Relaxed structures from a DFT study of interstitial H near the interface of monoclinic HfO2(001) on amorphous SiO2

They can include metastable forms and reference structures, such as a clean host or a free molecule. Learned potentials proposed many of the starting structures, and made any amorphous part.

A periodic cell (HHf100O356Si78, charge -1), relaxed in HSE06:
535
Lattice="11.5873 11.5557 0 -11.3424 11.5557 0 0 0 26.6217" pbc="T T T"
O -0.966 1.834 0.116
O 0.531 4.08 0.056
O 2.881 8.633 0.103
O -3.528 8.834 0.099
O 7.947 8.827 0.116
O -7.998 11.332 0.114
O 3.45 11.32 0.085
O -0.838 13.385 0.115
O 0.645 15.639 0.071
O 3.012 20.208 0.128
O 1.175 6.729 0.215
O 1.307 18.303 0.232
O -5.174 15.705 0.318
O 6.288 15.709 0.299
O -1.837 5.303 0.506
O 0.592 9.305 0.508
O -8.549 13.862 0.52
O 2.903 13.851 0.509
O -1.701 16.864 0.536
O -3.87 11.826 0.609
O 7.582 11.799 0.638
O 0.72 20.875 0.55
Hf -5.758 11.417 0.668
Hf 5.69 11.4 0.684
O -6.017 7.02 0.774
O 5.449 7.012 0.79
Hf 3.539 6.777 0.988
Hf -1.467 9.016 0.968
Hf 3.663 18.34 0.974
Hf -1.338 20.576 0.999
Hf 0.789 2.232 1.232
Hf -3.706 4.492 1.246
Hf 0.912 13.793 1.23
Hf -3.579 16.047 1.266
Hf 9.248 12.347 1.421
Hf -2.211 12.352 1.416
Hf -6.608 14.744 1.391
Hf 4.855 14.753 1.386
Hf 0.127 5.587 1.585
Hf -9.046 10.107 1.588
Hf 2.408 10.101 1.554
Hf 0.255 17.148 1.603
Hf -4.652 8.009 1.68
Hf 6.825 7.989 1.691
O 3.63 4.892 1.777
O -10.129 11.882 1.806
O 1.318 11.873 1.774
O -3.019 14.248 1.825
O 8.43 14.24 1.805
O 3.736 16.454 1.758
O -5.622 9.75 1.886
O 5.856 9.728 1.891
O -0.841 7.354 1.993
O -0.705 18.916 2.028
O -1.336 10.694 2.397
O 10.134 10.694 2.418
O -5.868 13.005 2.351
O 5.596 13.008 2.357
O 0.913 3.779 2.546
O -3.724 6.177 2.452
O -3.591 17.725 2.479
O -8.176 8.36 2.596
O 3.289 8.362 2.578
O 1.032 15.336 2.55
O -0.64 1.748 2.739
O -2.851 8.677 2.714
O 8.621 8.671 2.736
O -0.516 13.305 2.744
O 1.692 6.273 2.809
O -7.614 10.964 2.827
O 3.863 10.966 2.774
O -5.032 15.576 2.837
O 6.422 15.581 2.812
O 1.808 17.832 2.829
O -1.134 5.125 3.222
O -7.794 14.405 3.241
O 3.671 14.412 3.221
O -1.013 16.676 3.24
O 1.25 9.742 3.264
O -3.199 12.119 3.284
O 8.278 12.121 3.301
O 1.371 21.298 3.293
O -5.569 7.599 3.497
O 5.897 7.586 3.508
Hf 2.627 4.619 3.704
Hf -1.971 6.978 3.706
Hf -11.127 11.564 3.676
Hf 0.34 11.558 3.655
Hf -4.195 13.851 3.701
Hf 7.269 13.856 3.683
Hf 2.748 16.175 3.701
Hf -1.842 18.53 3.732
Hf -6.627 9.357 3.775
Hf 4.841 9.353 3.752
Hf 4.097 12.612 4.025
Hf 1.774 7.935 4.135
Hf -2.801 10.307 4.105
Hf 8.671 10.305 4.121
Hf -7.375 12.614 4.059
Hf -0.6 3.358 4.158
Hf -5.147 5.697 4.167
Hf -0.481 14.911 4.168
Hf -5.021 17.247 4.193
Hf 1.896 19.493 4.156
O -9.403 12.334 4.446
O 2.06 12.35 4.401
O -2.608 3.066 4.476
O 4.328 5.393 4.487
O -0.238 7.576 4.55
O -4.81 10.044 4.468
O 6.66 10.037 4.456
O -2.485 14.596 4.519
O 4.444 16.966 4.466
O -0.11 19.108 4.596
O -0.921 10.567 5.044
O -5.481 12.883 5.042
O 5.989 12.877 5.024
O 1.314 3.643 5.105
O -3.25 5.946 5.097
O 10.556 10.556 5.074
O 1.431 15.201 5.1
O -3.118 17.49 5.132
O -7.822 8.263 5.181
O 3.652 8.255 5.164
O -0.312 1.475 5.329
O 4.381 10.728 5.342
O -0.185 13.029 5.339
O 2.075 6.09 5.402
O -2.509 8.4 5.366
O -7.079 10.727 5.387
O -4.735 15.335 5.399
O 6.726 15.343 5.356
O 2.193 17.638 5.417
O -2.377 19.943 5.39
O -0.965 4.39 5.943
O 1.37 8.987 5.907
O -3.183 11.31 5.927
O 8.286 11.278 5.944
O -7.746 13.597 5.93
O 3.72 13.605 5.884
O 1.487 20.537 5.941
O -5.506 6.598 6.044
O -0.841 15.945 5.965
O 5.966 6.587 6.065
Hf 1.587 1.735 6.311
Hf -2.985 4.065 6.323
Hf -0.608 8.64 6.335
Hf -5.18 10.967 6.32
Hf 6.286 10.964 6.298
Hf 1.723 13.296 6.28
Hf 3.934 6.366 6.383
Hf -2.859 15.615 6.36
Hf 4.056 17.923 6.375
Hf -0.483 20.179 6.373
Hf 3.116 9.661 6.748
Hf -1.437 11.981 6.72
Hf 10.031 11.984 6.73
Hf -6.024 14.306 6.739
Hf 5.447 14.31 6.7
Hf 0.772 5.08 6.781
Hf -3.77 7.368 6.787
Hf -8.371 9.671 6.79
Hf 0.901 16.627 6.795
Hf -3.631 18.907 6.812
O 2.143 11.452 7.034
O 4.357 4.527 7.143
O -4.758 9.139 7.112
O 6.725 9.124 7.1
O -9.321 11.458 7.103
O -2.369 13.799 7.146
O 9.06 13.778 7.067
O 4.482 16.086 7.108
O -0.144 6.882 7.207
O 0.002 18.423 7.272
O -0.584 10.288 7.643
O 6.333 12.61 7.635
O 1.65 3.366 7.719
O -2.897 5.67 7.729
O -5.141 12.606 7.673
O 1.771 14.911 7.699
O -0.452 21.831 7.694
O -7.46 7.958 7.784
O 4.008 7.966 7.768
O -2.758 17.207 7.786
O 0.094 1.298 7.922
O 4.8 10.519 7.926
O 0.229 12.845 7.943
O 7.144 15.193 7.948
O 2.451 5.93 8.026
O -2.115 8.211 8.032
O -6.685 10.518 7.983
O -4.323 15.181 7.997
O 2.582 17.471 8.03
O -1.968 19.738 8.058
O 2.004 9.306 8.495
O -2.519 11.643 8.523
O 8.994 11.665 8.547
O 4.406 13.985 8.51
O 2.13 20.853 8.543
O -0.298 4.754 8.573
O -7.063 13.983 8.581
O -0.176 16.268 8.627
O 6.68 7.042 8.681
O -4.791 7.061 8.669
Hf 5.696 8.824 8.945
Hf -10.427 11.112 8.942
Hf 1.096 11.12 8.873
Hf -3.44 13.427 8.909
Hf 8.034 13.452 8.883
Hf 3.316 4.218 8.969
Hf -5.8 8.814 8.978
Hf 3.458 15.756 8.951
Hf -1.226 6.534 9.054
Hf -1.089 18.072 9.097
Hf -6.674 12.139 9.335
Hf 4.856 12.166 9.288
Hf 0.122 2.92 9.363
Hf -4.34 5.218 9.393
Hf -2.095 9.837 9.378
Hf 9.428 9.845 9.403
Hf 0.281 14.441 9.368
Hf -4.234 16.77 9.44
Hf 2.492 7.571 9.451
Hf 2.664 19.097 9.456
O 2.849 11.795 9.65
O -1.863 2.602 9.742
O 7.429 9.524 9.73
O -4.094 9.582 9.738
O -8.668 11.78 9.738
O -6.248 16.478 9.829
O 5.234 16.452 9.802
O 0.522 7.14 9.918
O -1.708 13.982 9.877
O 0.691 18.629 9.988
O -0.21 10.156 10.201
O 6.748 12.412 10.216
O 2.025 3.162 10.315
O -2.511 5.484 10.337
O -4.776 12.409 10.266
O 2.147 14.73 10.275
O -0.029 21.58 10.309
O -7.012 7.732 10.403
O 4.434 7.755 10.38
O -2.369 16.939 10.408
O 0.366 1.042 10.487
O 5.175 10.237 10.511
O 0.606 12.553 10.537
O -4.001 14.856 10.53
O 7.443 14.897 10.499
O 2.827 5.611 10.614
O -6.365 10.211 10.603
O 2.982 17.137 10.612
O -1.776 7.984 10.744
O -1.593 19.461 10.776
O 4.463 13.17 11.045
O 2.124 8.842 11.102
O 9.038 10.887 11.137
O -7.048 13.105 11.14
O 2.308 20.344 11.118
O -0.206 3.998 11.176
O -2.511 10.96 11.156
O -0.089 15.399 11.242
O -4.722 6.11 11.498
Hf 2.483 12.754 11.503
Hf -9.128 12.867 11.471
O -4.621 17.686 11.492
Hf -2.297 3.673 11.581
Hf 4.712 5.951 11.595
Hf -4.433 10.482 11.622
Hf 7.107 10.453 11.625
Hf -2.117 15.18 11.589
Hf 4.887 17.391 11.607
Hf 0.123 8.282 11.712
Hf 0.32 19.798 11.7
Hf -0.71 11.558 11.825
Hf 6.328 13.746 11.819
Hf -5.225 13.774 11.795
Hf 3.883 9.48 11.894
Hf 1.515 4.635 12.022
Hf -7.59 9.335 12.028
Hf 1.694 16.115 11.988
Hf 10.645 11.649 12.13
O 3.018 11.129 12.346
Hf -3.052 7.067 12.36
O 7.571 8.742 12.405
O -4.037 8.769 12.371
O -6.321 15.469 12.409
Hf -2.925 18.562 12.404
O -1.674 1.989 12.517
O -8.629 11.065 12.454
O 5.194 15.397 12.494
O 1.471 6.874 12.561
O 1.653 18.39 12.588
O -0.453 9.866 12.708
O 2.562 2.955 12.837
O 7.3 12.211 12.783
O -1.72 13.211 12.808
O 2.68 14.419 12.805
O -4.159 12.238 12.904
O 0.355 21.539 12.916
O -2.184 5.058 13.037
O -7.326 7.497 12.957
O 4.013 7.716 12.987
O -10.486 12.333 12.98
O 7.841 14.489 12.995
O -3.727 14.641 13.042
O 5.463 10.486 13.08
O -6.104 10.571 13.145
O 0.806 12.211 13.148
O -1.938 16.508 13.077
O -0.971 7.122 13.176
O 3.422 16.79 13.212
O -0.821 18.66 13.191
O 3.303 5.401 13.255
Si 4.125 14.677 13.523
Si -7.328 14.781 13.508
O 0.417 4.798 13.633
Si 2.727 6.889 13.577
Si -9.918 10.834 13.551
Si 8.607 13.022 13.603
O 4.892 13.154 13.572
O -6.473 13.29 13.607
O 0.626 16.32 13.62
Si 2.929 18.29 13.578
O 9.493 11.617 13.73
Si -3.105 13.275 13.657
Si -0.925 5.619 13.912
O -9.101 9.286 13.926
Si -0.699 17.15 13.926
Si 5.186 11.622 14.21
Si -6.288 11.742 14.247
O 1.594 9.808 14.256
O -3.385 7.005 14.352
O -3.337 18.354 14.36
Si 0.83 11.276 14.454
O -7.347 15.211 15.019
O 2.304 7.398 15.054
O -0.665 11.019 15.077
O 3.962 11.04 15.059
O -7.603 11.511 15.104
O 3.991 15.036 15.051
O 2.655 18.638 15.131
O -10.052 11.243 15.168
O 8.317 13.377 15.226
H 10.448 10.681 15.324
O 6.292 11.851 15.341
O -3.148 13.256 15.283
O -5.168 11.781 15.397
Si 2.089 20.145 15.378
O -1.114 5.39 15.507
Si 1.617 8.792 15.529
O -0.844 16.944 15.529
O -2.501 9.14 15.623
O 1.662 11.95 15.692
O 0.52 20.122 15.673
Si -3.25 7.692 15.78
Si -3.154 18.904 15.85
O -2.107 20.128 15.839
O 0.077 8.642 15.976
Si -1.091 9.781 16.04
Si -8.75 11.049 16.11
Si -0.795 21.02 16.087
Si 7.052 13.015 16.159
Si 2.928 11.112 16.272
Si -4.438 12.924 16.261
O 6.765 7.809 16.433
O -4.717 7.878 16.413
O 6.096 14.322 16.448
O -8.708 9.466 16.486
O -5.357 14.253 16.479
Si -6.732 15.124 16.49
Si 4.691 15.126 16.489
O 2.474 9.588 16.658
O 4.8 16.709 16.79
O 4.807 5.105 16.916
O -2.467 6.89 16.982
O -2.626 17.867 17.015
Si -1.261 5.822 17.05
Si -1.167 17.192 17.093
O -7.895 14.446 17.366
O -1.172 10.346 17.536
O -8.624 11.876 17.458
O 3.619 14.504 17.52
O 0.115 6.507 17.562
O -6.932 7.703 17.631
O 4.545 7.695 17.638
O 3.549 11.851 17.551
O 7.345 12.362 17.623
O -4.126 12.299 17.719
O 0.013 18.15 17.672
O -0.695 21.398 17.66
Si -5.426 8.3 17.781
Si 6.049 8.327 17.763
O 6.278 9.917 17.793
O -5.178 9.885 17.913
Si 4.2 17.723 17.903
Si 4.171 6.149 17.979
O 2.6 17.649 18.039
O 2.589 5.952 18.119
O -1.52 4.641 18.174
O -1.207 15.955 18.181
Si -8.473 13.258 18.267
Si 3.213 13.207 18.369
Si 7.076 11.085 18.59
Si -4.424 11.051 18.743
O 1.643 13.197 18.726
O 1.393 2.032 18.789
Si 1.155 6.282 18.766
Si 1.193 17.959 18.761
Si 10.159 10.486 19.042
Si -1.378 10.569 19.103
O 8.543 10.619 19.123
O -4.881 7.647 19.175
O 6.598 7.765 19.198
O 10.9 11.91 19.247
O 4.922 17.246 19.272
O 4.89 5.757 19.366
O -2.982 10.651 19.38
O -7.411 13.086 19.447
O -0.595 11.912 19.526
O 1.328 19.299 19.627
Si -0.856 4.341 19.653
O 0.598 5.064 19.673
O 1.277 7.608 19.663
O 4.141 13.227 19.674
Si -0.587 15.837 19.704
O 0.763 16.733 19.724
Si 0.273 1.505 19.832
O 6.079 11.393 19.831
O -0.7 9.354 19.937
O -5.481 11.363 19.926
Si 0.566 12.959 19.911
O -0.681 2.786 20.045
Si -5.439 6.402 20.037
Si 6.108 6.516 20.093
O -0.206 14.345 20.147
O -0.64 21.043 20.203
O -4.218 5.391 20.289
O -3.994 17.078 20.308
O 1.863 10.018 20.449
Si 0.731 8.848 20.509
O -9.635 10.095 20.483
Si -6.581 12.336 20.595
Si 5.015 12.288 20.643
Si 0.829 20.476 20.581
O -1.756 4.933 20.861
O -1.596 16.363 20.859
O -10.264 12.529 21.16
O 1.397 12.452 21.223
O -5.653 13.397 21.361
Si -3.218 5.024 21.505
O -6.061 6.806 21.486
O 5.491 6.915 21.548
O 3.893 11.432 21.488
O -7.723 11.618 21.525
O 5.965 13.247 21.516
Si -3.046 16.564 21.508
Si 2.29 11.128 21.566
Si -9.317 11.258 21.573
O 5.313 15.729 22.005
O -6.16 15.838 21.987
O 0.548 8.435 22.067
O -3.659 15.149 22.073
O 7.846 15.155 22.135
O 0.756 19.986 22.124
Si -5.174 14.595 22.302
Si 6.355 14.541 22.369
Si 5.032 5.774 22.601
O -3.24 6.216 22.624
Si 5.124 17.238 22.576
O -3.038 17.714 22.676
O 1.823 10.511 23.012
O -9.775 10.648 23.027
O 3.64 17.367 23.131
O 3.544 5.904 23.153
Si 0.791 9.294 23.413
Si 0.892 20.9 23.445
O -5.342 13.992 23.806
O -5.484 5.833 23.854
O 6.179 14.019 23.9
O -5.325 17.409 23.879
Si -4.092 6.612 23.959
O -0.621 9.838 23.953
Si -3.92 18.161 23.979
O -0.56 21.352 23.967
O -4.373 8.17 24.243
O 7.158 8.171 24.243
O 10.274 12.243 24.345
O -1.214 12.257 24.337
O -0.214 2.972 24.426
O 1.718 4.667 24.361
O -0.129 14.544 24.434
O 1.838 16.191 24.39
O -3.145 10.372 24.474
O 8.292 10.415 24.512
Si 3.221 5.18 24.575
O 1.35 8.363 24.604
O -7.835 12.982 24.59
O 3.656 12.985 24.589
Si 3.338 16.716 24.589
O 1.493 20.007 24.642
O -0.74 5.494 24.753
Si -1.629 10.754 24.797
Si 9.82 10.756 24.817
O -0.608 17.069 24.775
Si -6.548 13.975 24.865
Si 4.934 13.979 24.905
O -7.189 15.444 24.892
O 4.274 15.439 24.955
Si 0.341 4.351 25.069
Si 0.452 15.907 25.084
Si -0.362 1.605 25.224
O -3.302 6.028 25.247
Si -0.252 13.165 25.215
Si -4.178 9.409 25.282
Si 7.291 9.406 25.301
O -3.168 17.587 25.295
O -5.495 10.218 25.696
O 5.957 10.185 25.72
O -10.208 12.627 25.707
O 1.253 12.63 25.663
O 3.561 17.766 25.733
Si -1.777 6.213 25.755
O 3.446 6.181 25.759
Si -1.64 17.777 25.789
O -1.324 7.719 25.996
Si 2.886 12.648 25.978
Si -8.569 12.652 25.998
O -1.181 19.281 26.03
Si 1.386 8.205 26.203
Si 1.513 19.788 26.232
O -6.123 13.39 26.336
O -1.481 10.755 26.414
O 9.983 10.757 26.434
O 5.339 13.375 26.372
